Relaxed structures: Zn0.4375Cd0.5625Se/Zn0.3125Cd0.25Mg0.4375Se on InP(001)

Each layer is strained to the substrate's lattice, and an alloy is one quasirandom cell.

A superlattice of the two layers (Cd19Mg10Se48Zn19), relaxed in r2SCAN:
96
Lattice="8.3226 0 0 0 8.3226 0 0 0 35.4734" pbc="T T T"
Zn 0.039 0.035 0.577
Cd 4.117 0.037 0.648
Zn 0.036 4.126 0.634
Cd 4.111 4.116 0.71
Se 6.368 0.001 2.006
Se 1.95 0.113 2.136
Se 6.37 4.156 2.074
Se 1.935 4.043 2.204
Zn 2.004 2.049 3.647
Cd 2.022 6.265 3.645
Cd 6.319 6.268 3.649
Cd 6.301 2.05 3.661
Se 4.036 2.072 5.034
Se 0.117 1.958 5.211
Se 4.169 6.237 5.174
Se 0.008 6.358 5.344
Cd 4.112 0.041 6.736
Cd 0.038 4.116 6.717
Cd 4.104 4.107 6.73
Zn 0.037 0.037 6.752
Se 6.355 0.123 8.159
Se 1.956 0.001 8.29
Se 6.249 4.046 8.268
Se 2.054 4.161 8.398
Zn 2.016 2.053 9.685
Zn 6.323 2.054 9.677
Zn 2.009 6.271 9.691
Cd 6.329 6.277 9.679
Se 4.169 2.038 10.89
Se 4.053 6.268 11.016
Se 0.008 2.064 11.153
Se 0.125 6.258 11.277
Cd 4.114 4.109 12.505
Zn 0.039 0.038 12.614
Cd 4.12 0.04 12.587
Zn 0.037 4.124 12.561
Se 6.332 4.16 13.935
Se 6.337 0 14
Se 1.989 0.123 14.131
Se 1.984 4.045 14.07
Zn 2.053 2.113 15.584
Cd 6.24 2.109 15.585
Cd 2.074 6.22 15.568
Cd 6.252 6.213 15.579
Se 0.105 2.052 17.054
Se 4.034 2.162 17.065
Se 4.159 6.168 17.199
Se 0.003 6.282 17.184
Mg 4.126 0.044 18.53
Mg 0.034 0.048 18.615
Zn 4.124 4.124 18.583
Cd 0.037 4.123 18.676
Se 6.22 0.079 19.987
Se 2.106 0.008 20.095
Se 6.105 4.074 20.06
Se 2.219 4.152 20.166
Mg 6.213 6.267 21.4
Zn 2.117 2.049 21.492
Zn 6.206 2.046 21.455
Zn 2.122 6.272 21.473
Se 8.313 2.031 22.776
Se 0.042 6.292 22.787
Se 4.172 1.964 22.874
Se 4.132 6.356 22.883
Cd 4.17 4.159 24.338
Cd 8.321 4.158 24.336
Zn 4.165 8.32 24.362
Mg 8.321 8.321 24.35
Se 2.151 8.263 25.772
Se 6.174 8.318 25.806
Se 2.086 4.21 25.931
Se 6.242 4.166 25.962
Cd 2.136 2.031 27.39
Mg 6.184 2.048 27.366
Mg 2.139 6.275 27.406
Mg 6.194 6.276 27.386
Se 8.261 1.991 28.834
Se 0.001 6.343 28.794
Se 4.214 2.111 29.015
Se 4.17 6.201 28.982
Cd 8.321 4.174 30.299
Zn 4.154 4.156 30.407
Mg 0.004 8.321 30.398
Mg 4.166 8.313 30.465
Se 6.171 4.134 31.838
Se 6.277 0.034 31.903
Se 2.143 4.169 31.852
Se 2.054 8.309 31.915
Zn 2.057 2.097 33.222
Zn 6.274 2.105 33.229
Zn 2.059 6.221 33.262
Mg 6.283 6.228 33.318
Se 4.159 2.096 34.503
Se 0.012 2.105 34.648
Se 4.09 6.221 34.61
Se 0.098 6.22 34.762
